Relaxed crystal structures

Mg4VO5 (C2/c), relaxed in r2SCAN+U:
{"group": "C2/c", "cell": {"a": 5.192, "b": 14.968, "c": 5.16, "beta": 109.38}, "sites": [["V", "4e", 0, 0.0484, 0.25], ["Mg", "4e", 0, 0.2495, 0.25], ["Mg", "4e", 0, 0.4494, 0.25], ["Mg", "4e", 0, 0.6511, 0.25], ["Mg", "4e", 0, 0.8493, 0.25], ["O", "8f", 0.7398, 0.0525, 0.5003], ["O", "8f", 0.7517, 0.6515, 0.5031], ["O", "4c", 0.25, 0.25, 0]]}
